Relaxed point defects in Cu2ZnSiTe2Se2 (C2)

Each is one defect in a periodic cell, named by the atoms that it adds and removes. Nearby atoms may have rearranged, and its site needn't be the most stable one. Unless it was free, the lattice is the bulk crystal's, which may come from another functional.

One Te vacancy (Cu16Se16Si8Te15Zn8), relaxed in r2SCAN:
63
Lattice="0 11.5203 0 5.0216 -5.7602 -10.3161 -10.2684 5.7602 -5.1743" pbc="T T T"
Zn -5.243 8.553 -15.487
Cu -2.759 5.759 -14.094
Cu -2.765 0.032 -14.05
Se -4.608 7.194 -13.555
Se -4.662 1.42 -13.5
Si -0.102 -2.734 -12.883
Si -6.49 11.631 -12.879
Si -6.354 5.958 -12.521
Se -1.972 -1.463 -12.315
Se -1.943 4.295 -12.341
Cu -3.484 2.593 -11.85
Cu -3.825 8.62 -11.794
Te 0.634 1.51 -10.986
Te 0.639 7.286 -10.968
Te -5.749 10.124 -10.995
Zn 4.95 -2.924 -10.292
Zn -1.404 -0.071 -10.322
Zn -1.373 5.668 -10.316
Cu -5.814 6.045 -10.295
Te 3.026 4.427 -9.652
Te -3.473 7.173 -9.728
Te -3.424 1.532 -9.605
Te 3.093 -1.283 -9.408
Cu 1.12 2.909 -8.923
Cu 1.14 8.7 -8.902
Cu -5.291 11.465 -8.893
Se -7.114 7.063 -8.47
Se -0.82 9.999 -8.371
Se -0.757 4.285 -8.334
Se -7.138 12.868 -8.228
Si -9.002 5.886 -7.767
Si -2.692 8.707 -7.795
Si -2.634 3.042 -7.703
Si -9.039 11.602 -7.69
Se 1.88 1.45 -7.198
Se -4.456 4.335 -7.231
Se 1.907 7.172 -7.156
Se -4.512 10.003 -7.152
Cu 0.03 0.004 -6.68
Cu -6.369 8.539 -6.688
Cu -6.287 2.95 -6.558
Cu 0.017 5.769 -6.588
Te -1.901 7.267 -5.851
Te -1.86 1.497 -5.836
Te -8.256 4.411 -5.845
Te -8.245 10.073 -5.837
Zn 2.441 2.782 -5.209
Zn -3.866 5.588 -5.176
Zn -3.866 11.419 -5.17
Zn 2.127 8.163 -4.958
Te 0.534 -1.348 -4.552
Te 0.49 4.41 -4.476
Te -5.859 7.25 -4.527
Te -5.858 13.044 -4.49
Cu -1.345 8.622 -3.757
Cu -1.4 2.86 -3.735
Se -3.239 10.025 -3.185
Se -3.243 4.284 -3.116
Si -5.106 8.747 -2.61
Se -0.598 1.397 -1.989
Se -0.62 7.145 -1.974
Cu -2.497 11.529 -1.448
Cu -2.453 5.719 -1.291
